Relaxed structures: AuZr on amorphous HfSiO4

The learned potential PET-MAD made the oxide and the electrode by melting and quenching. DFT then relaxed the atoms toward forces of 0.1 eV/Å.

A periodic stack of oxide and electrode (Au30Hf19O76Si19Zr30), relaxed in r2SCAN:
174
Lattice="10.5 0 0 0 10.5 0 0 0 26.9163" pbc="T T T"
O 7.354 7.286 0.036
O 6.885 2.432 0.266
Si 10.055 1.842 0.357
O 5.703 9.359 0.547
O 1.05 1.179 0.554
O 1.86 9.058 0.674
Hf 5.717 1.001 1.113
Si 7.018 8.488 1.077
O 4.114 6.757 1.203
Hf 10.324 8.286 1.216
O 8.468 9.245 1.218
O 6.097 4.992 1.418
O 0.531 6.457 1.495
O 3.71 1.116 1.646
O 9.191 1.807 1.699
O 3.499 4.16 1.673
Si 4.57 5.374 1.871
Hf 7.397 3.632 2.07
O 9.113 4.661 2.149
Hf 2.021 0.006 2.168
O 6.954 0.458 2.485
O 5.602 2.552 2.536
O 6.673 7.854 2.539
O 0.137 9.823 2.566
Si 10.125 5.792 2.678
O 9.199 7.195 2.859
Hf 3.745 2.688 2.968
O 3.182 9.217 3.101
Hf 8.801 0.219 3.178
O 4.495 5.466 3.505
O 2.052 1.339 3.713
Si 7.841 7.723 3.668
O 7.163 4.044 4.01
O 0.433 5.538 4.051
O 8.256 9.137 4.257
Si 3.187 8.784 4.648
O 9.318 1.34 4.733
O 7.439 6.596 4.725
O 3.824 2.384 5.029
Si 4.318 6.037 4.995
O 4.326 7.661 4.959
O 1.752 8.107 4.997
Si 2.741 1.208 5.231
Si 7.001 5.108 5.18
O 3.334 10.186 5.511
O 2.989 5.417 5.724
Hf 1.208 6.411 5.725
O 5.5 5.292 5.812
O 1.564 1.309 6.341
Hf 10.117 1.831 6.43
O 7.845 4.687 6.482
O 9.859 6.488 6.549
O 10.315 3.841 6.661
Si 9.306 5.02 7.051
Zr 3.653 4.831 7.931
Au 7.095 8.864 8.127
Zr 1.892 10.242 8.145
Zr 6.321 1.085 8.326
Au 4.8 7.303 8.303
Au 9.609 10.484 8.326
Zr 9.892 7.73 8.488
O 9.079 5.409 8.614
Au 2.013 7.19 8.575
Au 3.515 1.723 9.22
Au 5.857 3.656 9.253
Zr 7.087 6.077 9.262
Au 8.394 2.099 9.947
Au 1.959 4.152 9.964
Zr 4.675 9.412 10.218
Zr 9.767 4.432 10.424
Au 1.911 9.27 10.648
Zr 7.894 9.807 10.593
Zr 0.697 1.49 10.657
Au 9.023 7.231 11.077
Zr 5.713 1.508 11.158
Zr 4.412 5.164 11.229
Zr 1.296 6.631 11.538
Au 6.236 7.404 11.475
Zr 7.353 4.506 12.018
Au 10.106 9.649 12.208
Au 2.967 2.839 12.276
Au 3.767 7.882 12.549
Zr 3.171 0.141 12.879
Zr 8.579 1.713 12.921
Zr 0.331 3.778 13.338
Zr 6.352 10.02 13.38
Au 9.609 6.445 13.576
Zr 5.629 2.471 13.713
Au 2.693 5.458 13.657
Au 0.782 1.022 14.069
Zr 6.989 7.252 14.14
Au 1.422 8.41 14.151
Au 5.337 5.188 14.255
Zr 9.357 9.359 14.899
Zr 8.071 4.197 14.993
Zr 2.823 2.916 15.105
Zr 4.031 7.766 15.365
Au 4.553 0.259 15.452
Zr 0.843 5.956 15.67
Zr 7.432 1.223 15.95
Au 8.582 6.835 16.327
Zr 10.463 2.821 16.367
Au 5.316 3.223 16.471
Zr 1.9 10.203 16.453
Au 3.403 5.256 16.789
Zr 6.762 8.976 17.023
Zr 6.095 5.828 17.166
Au 9.667 0.256 17.305
Au 0.169 8.189 17.547
Au 2.472 2.119 17.668
Au 7.955 3.437 17.693
Au 3.955 9.004 17.877
Au 10.341 5.162 18.028
Au 5.615 0.953 18.09
Zr 2.32 6.91 18.538
O 6.474 6.128 19.176
O 7.108 8.82 19.261
Si 7.013 7.399 20.046
Hf 6.807 0.056 20.417
O 2.874 6.251 20.519
O 8.49 7.093 20.631
Hf 4.885 5.695 20.724
O 5.777 3.911 20.773
O 10.258 9.238 20.916
O 5.059 0.38 21.044
O 0.448 6.714 21.072
O 5.853 7.366 21.168
Si 9.761 7.757 21.314
O 7.489 1.758 21.405
Si 1.742 5.963 21.672
O 2.615 10.181 21.669
O 0.498 1.797 21.95
Si 6.671 3.207 21.878
O 1.504 4.408 21.859
O 7.502 9.389 22.04
Si 3.863 0.621 22.074
O 3.343 2.141 22.222
Hf 0.771 10.285 22.231
O 8.071 3.964 22.278
Hf 9.174 2.349 22.627
O 4.423 5.583 22.637
O 9.497 7.918 22.993
O 1.989 6.645 23.14
Hf 1.877 3.008 23.191
O 5.879 2.9 23.255
Si 7.921 8.542 23.332
O 9.628 0.414 23.434
O 4.423 0.18 23.557
O 7.206 7.188 23.802
O 10.236 3.366 24.038
O 1.171 9.333 24.011
Hf 3.682 5.783 24.396
O 7.91 1.793 24.459
O 2.626 4.171 24.565
Hf 0.69 7.342 24.628
Si 8.693 0.418 24.748
O 2.242 1.31 24.681
O 7.936 9.501 24.699
Si 3.786 0.735 24.918
Hf 6.298 2.983 25.186
O 10.216 5.719 25.225
Si 9.619 4.232 25.307
O 7.97 4.44 25.34
O 5.349 4.755 25.311
Hf 6.749 6.256 25.435
O 4.949 7.258 25.407
O 2.414 7.117 25.63
O 4.872 1.59 25.771
O 3.369 9.981 25.88
Hf 1.268 10.201 25.866
O 9.655 0.683 26.061
O 10.429 8.535 26.108
O 10.026 3.302 26.588
Hf 3.804 8.117 26.778

A periodic stack of oxide and electrode (Au30Hf19O76Si19Zr30), relaxed in r2SCAN:
174
Lattice="10.5 0 0 0 10.5 0 0 0 26.9726" pbc="T T T"
O 1.252 7.268 0.325
O 2.202 10.023 0.304
O 4.801 0.37 0.386
O 0.785 3.641 0.416
O 8.754 1.129 0.486
O 3.103 4.878 0.543
O 7.125 8.641 0.836
O 3.089 2.218 0.992
Hf 5.241 8.958 0.963
Si 2.226 3.658 1.129
Hf 8.117 7.022 1.168
Hf 0.744 9.092 1.234
O 6.396 5.977 1.498
O 9.264 5.284 1.621
O 5.762 3.306 1.759
Si 9.227 1.215 2.042
Hf 4.816 1.659 2.112
O 0.087 0.326 2.236
O 9.583 8.016 2.344
O 4.149 8.075 2.399
Si 5.992 4.758 2.497
O 9.399 2.711 2.578
O 5.778 10.312 2.619
O 2.043 3.788 2.717
O 8.178 0.497 3.013
O 1.943 9.295 3.125
Hf 9.155 4.444 3.501
O 7.226 4.588 3.502
O 4.694 5.005 3.483
Si 3.258 8.426 3.658
Si 7.014 10.096 3.666
O 7.518 8.533 3.813
Si 9.11 8.073 3.948
O 4.473 1.752 4.009
Si 1.657 3.432 4.236
Hf 0.823 0.006 4.345
O 1.121 1.939 4.422
O 9.352 6.576 4.526
O 2.601 7.195 4.48
O 0.47 4.469 4.622
O 9.866 9.249 4.73
O 4.045 9.349 4.753
Si 4.34 4.548 4.999
O 6.662 0.248 5.093
O 2.955 3.723 5.15
O 5.526 3.613 5.645
O 8.674 4.235 5.553
Hf 5.362 1.469 5.821
O 1.872 10.13 5.934
O 4.152 5.815 5.996
Si 2.839 6.778 6.055
Si 3.349 9.588 6.231
Hf 10.133 5.496 6.335
O 1.481 6.158 6.622
Zr 7.166 4.209 6.862
O 3.272 8.113 6.9
O 4.255 0.207 6.987
Au 8.175 6.78 7.823
Au 7.009 1.84 8.145
Au 9.405 3.562 8.437
Au 4.355 3.262 8.794
Au 6 5.5 9.029
Au 1.91 1.455 9.284
Zr 4.622 0.522 9.423
Au 9.685 0.93 9.47
Au 3.568 8.387 9.582
Au 1.242 4.209 9.702
Zr 6.353 8.137 9.899
Au 9.245 8.551 9.876
Zr 9.165 5.818 10.192
Au 7.194 0.189 10.296
Au 1.296 7 10.501
Zr 3.639 5.303 10.61
Zr 6.256 3.268 10.938
Zr 1.055 9.86 10.868
Au 9.031 3.25 11.419
Zr 3.234 2.369 11.608
Au 6.119 6.205 11.783
Zr 3.729 7.979 12.269
Au 0.565 1.679 12.395
Zr 1.077 4.575 12.455
Zr 8.092 8.534 12.552
Zr 5.468 0.216 12.712
Au 8.352 0.741 12.745
Zr 0.278 7.475 13.063
Au 2.641 10.425 13.106
Zr 8.408 5.443 13.229
Zr 4.407 4.367 13.55
Au 6.604 2.676 13.672
Au 2.664 6.289 14.32
Zr 10.379 10.192 14.415
Zr 9.329 2.72 14.457
Zr 5.837 7.233 14.496
Zr 1.896 2.676 14.762
Zr 3.722 8.93 15.351
Zr 4.652 1.794 15.523
Zr 0.199 5.228 15.453
Zr 8.589 7.582 15.493
Zr 7.009 10.285 15.543
Zr 6.868 4.772 15.739
Au 0.979 8.041 15.963
Au 1.897 0.314 16.32
Zr 3.954 5.136 16.729
Au 7.565 2.404 16.954
Au 9.479 9.817 17.169
Zr 10.396 2.264 17.317
Zr 5.981 7.613 17.511
Au 2.898 2.693 17.556
Au 8.968 5.072 17.626
Au 4.505 10.133 17.707
Au 3.046 7.538 17.803
Au 1.329 4.955 17.953
Zr 10.393 7.367 18.445
Au 7.154 10.382 18.434
Au 6.192 4.735 18.458
Zr 5.341 2.102 18.826
O 0.424 8.845 19.942
O 0.217 1.212 19.991
O 10.089 6.494 20.599
O 10.114 3.777 20.69
Si 0.059 10.25 20.715
O 4.753 2.782 20.807
O 7.778 5.179 20.896
Si 0.435 2.452 21.095
O 2.037 2.718 21.102
Si 9.336 5.143 21.175
Hf 5.976 4.471 21.323
O 9.064 9.938 21.293
Si 3.48 2.329 21.732
Hf 0.642 7.821 21.83
O 4.635 5.755 21.923
O 3.561 0.737 21.962
O 2.626 8.107 22.021
O 1.053 9.969 22.012
O 10.326 1.748 22.431
O 1.437 6.035 22.683
O 9.526 5.202 22.813
O 3.666 3.147 23.112
O 6.625 3.904 23.109
Hf 8.446 9.708 23.12
O 6.781 0.304 23.25
Hf 3.43 6.632 23.151
O 7.295 8.099 23.214
Hf 2.987 9.843 23.154
O 10.058 8.245 23.522
O 4.568 8.362 23.542
O 1.035 3.6 23.572
Si 0.453 5.061 23.56
Si 6.04 8.005 24.22
Hf 0.518 1.808 24.282
O 1.837 0.243 24.545
Si 6.075 0.296 24.698
O 9.254 0.394 24.69
O 4.446 0.454 24.651
Si 3.433 3.573 24.657
O 3.168 5.202 24.691
O 5.861 6.463 24.708
O 2.119 7.635 24.785
Hf 6.375 4.519 24.918
O 0.28 5.542 25.111
O 6.299 9.25 25.289
O 2.359 2.572 25.37
O 4.833 3.405 25.449
O 9.612 2.623 25.547
Hf 0.111 7.716 25.462
O 6.966 1.352 25.6
Si 8.58 1.358 25.875
O 7.798 4.241 26.173
Hf 3.154 0.859 26.292
Hf 2.896 6.537 26.435
O 9.026 6.689 26.404
O 10.128 9.205 26.61
Hf 9.668 4.618 26.701
O 4.336 7.749 26.652

A periodic stack of oxide and electrode (Au30Hf19O76Si19Zr30), relaxed in r2SCAN:
174
Lattice="10.5 0 0 0 10.5 0 0 0 26.0445" pbc="T T T"
Hf 0.848 2.291 0.254
O 3.039 5.505 0.304
Hf 9.921 6.528 0.512
O 9.431 2.167 0.632
Si 1.782 9.228 0.737
O 0.848 7.921 0.828
O 7.749 9.962 0.757
O 5.071 7.324 1.171
Si 4.774 8.914 1.296
O 1.002 0.058 1.443
O 8.51 7.391 1.442
O 3.182 9.08 1.583
O 1.953 2.704 1.887
Hf 3.955 5.947 1.896
O 7.224 3.202 2.006
O 10.388 5.199 1.961
O 4.426 3.84 2.32
Hf 7.918 8.973 2.496
O 5.713 9.414 2.518
Si 3.233 2.668 2.792
O 4.171 1.384 2.886
Si 6.011 3.845 2.865
Si 0.325 0.082 3.002
O 6.056 5.483 3.056
O 9.748 9.41 3.085
O 10.064 1.473 3.345
O 2.767 6.623 3.289
Si 10.087 5.294 3.521
O 7.379 0.451 3.68
Hf 8.277 2.141 3.852
O 8.498 5.157 3.857
O 7.355 7.659 4.028
Hf 5.322 0.321 4.071
O 1.551 10.39 4.06
Si 7.179 6.098 4.175
O 0.225 6.646 4.152
O 6.285 3.128 4.26
O 2.752 3.168 4.263
O 0.233 4.05 4.396
Si 1.781 6.813 4.551
O 4.006 9.497 4.627
Si 1.646 3.906 5.178
Si 2.507 9.665 5.153
O 1.95 8.146 5.424
O 2.137 5.481 5.499
O 6.69 5.679 5.673
O 5.108 1.392 5.753
O 8.091 2.236 5.824
O 4.288 3.812 6.335
Hf 6.291 3.397 6.452
O 2.556 0.025 6.553
O 1.667 3.187 6.624
Hf 3.598 1.932 6.952
Zr 6.653 7.169 7.248
Zr 3.439 5.352 7.403
Zr 8.387 1.16 7.649
Au 6.226 9.923 7.654
Au 9.908 9.189 8.219
Au 8.338 3.993 8.503
Zr 2.33 9.498 8.496
Au 4.305 7.581 8.618
Zr 0.856 3.667 8.689
Au 5.771 5.074 8.88
Au 1.644 6.586 9.261
Au 8.261 7.042 9.445
Zr 5.796 2.204 9.493
Au 2.883 1.943 9.594
Zr 0.149 0.81 9.912
Au 4.655 10.131 10.028
Zr 7.623 9.742 10.102
Zr 3.417 4.737 10.441
Au 10.006 5.203 10.537
Zr 8.648 2.368 10.692
Zr 0.247 8.371 10.956
Zr 7.076 5.154 11.294
Zr 3.284 7.878 11.611
Zr 2.258 0.127 11.689
Zr 1.143 2.947 12.026
Au 4.078 2.523 12.297
Zr 5.904 0.013 12.507
Au 5.896 7.548 12.469
Zr 9.354 0.149 12.665
Zr 1.158 5.848 12.666
Au 6.824 2.858 12.932
Zr 8.616 7.591 12.873
Au 9.186 4.401 13.038
Zr 4.349 5.188 13.165
Zr 0.997 8.763 14.002
Au 3.555 0.023 14.146
Au 0.952 1.288 14.174
Au 7.384 0.262 14.822
Au 2.083 3.776 14.813
Zr 7.434 5.462 14.957
Zr 5.092 8.277 15.042
Au 2.587 6.629 15.121
Zr 5.269 2.434 15.219
Zr 9.038 2.634 15.182
Au 10.217 5.982 15.165
Au 8.239 8.196 15.545
Au 4.857 5.249 15.824
Au 10.029 10.285 16.067
Zr 2.325 1.338 16.567
Au 2.676 9.079 16.564
Au 5.036 0.142 16.794
Au 7.231 1.853 17.245
Zr 0.336 7.786 17.177
Au 6.309 7.21 17.39
Zr 0.903 4.699 17.486
Au 10.19 2.151 17.62
Au 3.486 3.691 17.578
Au 8.714 5.606 17.694
Zr 6.276 4.283 18.028
Zr 3.61 6.778 17.998
O 0.29 8.279 19.281
O 0.61 4.66 19.555
Si 0.466 6.451 19.551
O 5.824 9.743 19.685
O 3.022 0.004 19.768
O 8.514 9.527 19.803
O 0.404 0.219 20.131
O 6.274 4.564 20.07
O 3.92 7.98 20.134
Si 10.058 9.344 20.318
Si 4.281 9.582 20.253
O 1.928 2.384 20.39
Si 7.109 8.995 20.368
Hf 7.981 5.646 20.548
O 6.969 7.389 20.538
Si 1.848 0.809 20.571
O 9.754 6.539 20.709
O 1.654 6.519 20.837
O 3.5 4.85 21.097
Hf 1.605 4.189 21.23
O 5.437 2.233 21.713
O 8.383 3.947 21.73
Hf 5.166 4.111 21.77
O 10.094 8.83 21.842
O 4.439 10.111 21.79
O 7.886 1.264 21.884
Hf 3.54 6.913 21.957
O 6.962 9.317 21.994
O 10.311 2.199 22.242
O 1.929 0.594 22.268
Si 8.715 2.49 22.38
O 5.397 6.047 22.426
O 0.216 5.022 22.517
Hf 0.483 7.177 22.55
Hf 6.119 0.641 22.613
O 2.154 8.401 22.556
O 8.045 6.252 22.77
O 2.034 3.129 23.032
Hf 6.571 7.615 23.045
Si 1.126 1.792 23.114
O 2.415 6.003 23.354
O 4.58 8.192 23.393
Hf 3.251 9.728 23.587
O 4.493 3.804 23.819
Hf 9.189 4.976 23.773
O 4.42 1.025 23.978
O 8.476 2.951 23.976
O 7.001 0.383 24.407
O 10.167 6.704 24.445
O 0.839 1.265 24.576
Hf 2.549 4.525 24.68
Si 4.522 2.449 24.804
O 7.14 8.273 24.781
O 0.701 4.057 25.335
O 2.257 9.545 25.274
Si 6.848 9.715 25.5
O 3.111 2.675 25.581
O 5.882 2.611 25.662
O 8.485 4.918 25.737
Hf 7.843 3.03 25.988
O 5.246 9.655 25.976

A periodic stack of oxide and electrode (Au30Hf19O76Si19Zr30), relaxed in r2SCAN:
174
Lattice="10.5 0 0 0 10.5 0 0 0 26.1972" pbc="T T T"
Hf 3.694 5.746 0.081
O 9.13 2.524 0.174
O 3.73 3.83 0.24
Si 0.196 2.244 0.414
O 9.589 6.986 0.435
O 3.409 0.163 0.605
O 0.387 0.628 0.595
Hf 4.752 2.022 0.679
O 6.49 2.967 0.674
Si 8.005 3.208 1.113
O 1.658 5.314 1.102
O 6.988 7.967 1.222
O 8.381 4.738 1.293
Hf 0.803 7.063 1.256
O 9.508 9.226 1.637
O 0.697 2.86 1.857
O 1.577 9.156 1.855
Si 0.228 10.2 1.924
O 5.893 0.742 1.982
Si 3.109 9.896 2.04
O 3.814 6.014 2.092
Hf 8.333 6.544 2.104
O 4.26 8.813 2.235
O 3.636 2.372 2.282
Hf 2.672 4.004 2.375
O 8.203 2.272 2.554
O 10.233 6.546 2.953
Si 6.79 1.506 3.092
O 0.107 0.524 3.281
O 2.848 0.206 3.429
Hf 5.831 8.924 3.444
O 7.349 5.494 3.516
Si 3.921 6.249 3.729
O 7.837 8.063 3.665
Hf 10.327 2.535 3.77
O 1.332 4.086 3.929
O 7.201 0.169 3.989
O 6.082 2.557 4.031
O 4.118 4.643 4.056
O 2.388 6.631 4.195
O 5.113 7.21 4.194
O 9.407 4.198 4.587
Hf 0.64 5.796 4.73
O 4.834 9.922 4.827
Si 3.506 0.331 4.946
Si 8.076 5.104 4.857
Si 8.701 8.106 5.045
O 10.226 8.637 5.028
O 0.966 1.93 5.287
O 9.087 1.029 5.389
O 3.724 1.876 5.471
Hf 5.08 3.474 5.513
O 8.88 6.487 5.465
Si 7.669 0.275 5.596
Hf 0.366 10.463 5.746
O 7.036 4.429 5.889
O 7.821 9.159 5.971
O 2.409 10.219 6.034
O 6.573 0.999 6.495
O 0.946 4.994 6.53
O 3.515 4.262 6.608
Hf 1.932 3.084 6.697
Au 2.767 7.238 7.846
Au 9.749 2.994 7.988
Zr 7.16 4.39 8.007
Zr 5.61 7.384 8.173
Au 10.233 0.154 8.339
Zr 5.736 1.347 8.323
Zr 0.402 5.481 8.546
Zr 2.52 10.064 8.462
Zr 4.24 4.737 8.561
Au 3.154 2.277 9.094
Au 8.317 6.601 9.21
Au 0.388 8.203 9.249
Au 8.065 1.53 9.623
Zr 8.15 9.251 9.878
Au 5.033 9.365 9.912
Zr 0.571 2.128 10.166
Au 5.941 3.353 10.446
Zr 2.993 7.19 10.551
Zr 6.048 6.411 10.947
Zr 8.59 4.076 11.009
Au 3.007 0.426 11.146
Au 1.284 4.655 11.095
Zr 10.011 6.713 11.552
Zr 6.248 0.788 11.684
Zr 3.811 4.142 11.966
Zr 0.717 9.453 11.962
Au 9.178 1.492 12.286
Au 8.334 9.224 12.649
Zr 1.599 1.861 13.086
Zr 4.065 9.15 13.06
Au 7.582 5.788 13.283
Au 4.332 1.827 13.541
Zr 10.216 4.322 13.598
Au 4.682 6.181 13.642
Zr 1.942 6.663 13.594
Zr 7.035 3.151 13.713
Au 6.617 8.047 14.618
Zr 9.825 0.209 14.656
Zr 9.413 7.436 14.712
Au 1.627 9.174 14.704
Zr 6.196 0.201 14.763
Zr 3.096 4.022 15.21
Au 0.675 2.628 15.793
Zr 2.899 0.809 15.887
Au 8.58 4.326 15.942
Au 0.688 5.476 16.061
Zr 6.093 5.593 16.129
Zr 4.226 8.285 16.077
Au 8.098 1.695 16.218
Au 5.339 2.818 16.303
Zr 8.033 9.467 17.026
Zr 0.899 8.053 17.137
Au 3.209 5.867 17.242
Au 8.654 6.777 17.342
Au 0.188 0.471 17.391
Au 5.331 0.036 17.461
Au 6.048 7.556 18.138
Zr 3.187 3.318 18.473
Au 2.807 0.571 18.603
Au 3.295 8.349 18.631
O 0.069 8.285 19.291
Si 10.01 9.908 19.342
O 8.36 9.775 19.615
O 6.821 1.366 19.811
O 4.789 3.114 19.852
O 2.184 3.442 20.368
O 0.181 0.113 20.636
Si 6.189 2.65 20.566
O 0.658 6.013 20.593
Si 7.248 10.493 20.583
Si 0.682 7.609 20.684
O 5.923 9.527 20.69
O 7.277 3.784 20.885
O 2.057 8.362 21.049
Hf 3.52 2.434 21.568
O 2.956 0.597 21.71
Hf 1.446 4.776 21.904
O 3.506 5.05 21.928
O 10.209 8.235 21.856
O 5.53 2.159 22.031
O 4.744 7.436 21.982
O 7.716 0.35 22.087
Si 5.806 8.656 22.063
Hf 1.356 10.027 22.099
O 7.262 8.028 22.28
Si 4.519 6.005 22.712
O 0.132 3.511 22.815
Hf 7.559 4.326 22.77
O 5.874 5.272 23.126
O 8.915 5.667 23.106
O 2.503 3.005 23.193
Hf 8.899 7.583 23.22
O 1.31 6.366 23.306
O 5.361 9.703 23.27
O 0.808 0.911 23.482
Hf 6.761 1.018 23.734
Si 1.017 2.481 23.716
O 2.494 8.896 23.813
O 7.56 2.778 23.912
O 3.728 6.44 24.151
Si 2.261 7.303 24.164
O 9.899 8.742 24.545
Hf 4.035 9.898 24.836
O 4.938 1.192 24.924
O 7.45 7.701 24.963
O 7.647 0.054 25.206
O 1.006 2.77 25.332
O 4.978 8.492 25.726
O 2.139 7.282 25.799
Si 6.231 7.502 26.018
Hf 8.67 9.073 25.964
O 5.65 6.028 26.168

A periodic stack of oxide and electrode (Au30Hf19O76Si19Zr30), relaxed in r2SCAN:
174
Lattice="10.5 0 0 0 10.5 0 0 0 27.061" pbc="T T T"
O 4.697 2.925 0.102
O 9.491 3.076 0.342
O 0.851 9.779 0.254
O 3.81 8.243 0.377
O 6.152 5.058 0.55
Si 5.006 4.094 1.131
O 8.7 0.194 1.244
O 3.542 4.905 1.334
Hf 0.055 6.724 1.453
O 6.894 7.53 1.544
O 2.135 6.835 1.706
Hf 7.072 9.493 1.793
Hf 9.308 2.033 1.936
Si 3.925 8.851 1.941
O 8.877 5.823 2.01
O 5.19 9.886 1.972
O 0.618 1.035 2.132
O 10.273 8.664 2.088
Si 0.93 9.892 2.059
O 2.532 9.623 2.158
O 0.948 4.723 2.395
Si 2.409 5.417 2.46
O 5.374 3.666 2.629
O 7.467 2.048 2.753
O 4.235 7.683 2.985
Hf 7.208 6.592 3.537
O 7.912 8.734 3.529
Si 6.616 3.155 3.575
O 0.366 6.808 3.622
O 10.052 2.837 3.682
O 7.571 4.48 3.831
Hf 9.884 4.948 3.934
O 0.649 9.926 3.864
O 2.982 5.448 3.996
Hf 1.033 1.412 4.269
Hf 9.794 8.386 4.276
O 2.921 1.684 4.535
O 8.747 6.569 4.761
O 5.906 2.547 4.889
O 5.857 6.792 4.906
Hf 4.002 7.377 4.963
O 3.266 9.243 5.094
O 0.75 4.671 5.352
Si 2.309 4.951 5.51
Hf 4.281 2.191 5.927
O 0.497 0.93 6.054
O 3.143 3.755 6.111
O 9.729 9.075 6.243
O 2.833 6.259 6.304
Si 3.281 9.489 6.694
O 3.968 0.438 7.081
O 4.172 8.169 7.091
Si 0.205 10.205 7.082
O 1.744 9.441 7.323
Zr 8.481 8.739 8.207
Zr 4.038 6.259 8.268
Au 5.341 3.648 8.415
Au 7.024 6.109 8.653
Au 9.713 0.885 8.903
Zr 4.455 1.073 9.195
Au 0.2 3.731 9.358
Au 5.472 8.438 9.394
Au 7.095 0.354 9.457
Zr 7.922 3.216 9.634
Au 1.472 6.242 9.587
Zr 1.007 9.02 9.551
Au 1.793 1.509 10.05
Zr 9.328 6.408 10.209
Au 3.518 4.132 10.631
Au 3.298 9.678 10.889
Au 9.151 9.246 10.964
Au 5.751 2.44 11.236
Zr 6.352 5.557 11.228
Zr 3.383 6.934 11.318
Au 9.683 1.86 11.568
Zr 6.009 9.594 11.838
Zr 1.074 4.149 11.981
Zr 3.31 1.458 12.54
Au 0.96 10.312 12.474
Au 9.186 5.244 12.749
Au 7.828 7.701 12.826
Zr 0.335 7.651 12.874
Zr 7.592 3.027 13.11
Zr 4.536 4.278 13.375
Au 5.188 7.097 13.435
Zr 8.939 10.451 13.714
Au 5.912 0.962 13.856
Zr 3.256 9.12 13.92
Au 2.484 6.275 14.089
Au 2.133 3.215 14.443
Au 9.84 2.79 14.599
Zr 7.211 5.698 14.919
Au 9.227 7.929 15.223
Zr 0.22 5.382 15.292
Zr 6.417 8.974 15.272
Zr 1.079 0.692 15.352
Au 5.693 3.32 15.733
Zr 4.035 0.721 15.915
Zr 4.435 6.373 16.236
Zr 7.878 1.686 16.359
Zr 1.678 8.335 16.505
Zr 3.055 3.38 16.997
Au 8.532 4.423 17.102
Zr 9.466 9.665 17.386
Au 4.234 8.894 17.514
Au 10.343 2.142 17.607
Au 1.904 5.683 17.741
Au 9.918 6.835 17.715
Zr 7.032 7.207 17.746
Au 6.697 10.136 17.88
Zr 5.811 4.561 18.236
Au 5.122 1.898 18.285
Zr 2.069 0.627 18.456
O 9.53 9.408 19.6
Si 9.129 7.763 19.735
O 7.458 7.43 19.927
Zr 4.685 10.262 19.9
O 4.974 5.442 20.004
Hf 3.018 4.938 20.135
O 1.289 1.028 20.56
O 2.83 3.149 20.831
Hf 9.655 0.497 20.945
O 8.948 2.33 21.088
O 1.728 6.019 21.129
O 9.855 7.256 21.099
O 7.435 4.623 21.197
Hf 6.359 6.224 21.352
Si 2.373 1.777 21.545
O 10.036 4.65 21.664
O 8.109 10.018 21.725
O 3.683 0.787 21.794
Si 8.698 3.763 21.753
Si 0.26 6.101 21.788
O 5.555 9.487 21.862
Si 7.058 9.099 22.456
O 7.269 7.526 22.579
O 10.479 0.098 22.673
O 4.859 6.077 22.714
O 6.318 1.731 23.008
O 1.836 2.151 23.042
Hf 4.942 0.405 23.38
O 8.251 3.539 23.35
O 0.327 6.462 23.366
O 2.991 4.402 23.533
Si 4.414 5.117 23.924
Si 6.795 2.937 23.971
O 6.841 9.648 24.043
O 5.66 4.074 24.081
Si 1.927 3.337 24.154
Si 0.234 10.345 24.198
O 0.42 3.803 24.466
O 1.814 10.319 24.55
O 4.436 1.588 24.848
O 10.065 8.904 24.774
Hf 0.012 6.882 25.207
O 4.678 9.434 25.154
O 9.889 0.798 25.28
O 7.412 2.59 25.419
O 4.096 5.756 25.395
Si 6.237 8.957 25.429
Hf 9.252 3.412 25.486
O 6.523 7.384 25.647
O 1.93 7.749 25.562
O 2.47 2.97 25.657
O 8.854 5.401 25.715
Hf 2.726 9.641 26.143
Si 3.714 2.084 26.196
Hf 9.412 9.8 26.601
Hf 2.893 6.483 26.747
O 7.149 9.615 26.656
O 0.911 5.852 26.766
O 9.33 7.66 26.908
O 3.215 0.81 27.026
Hf 7.514 6.346 27
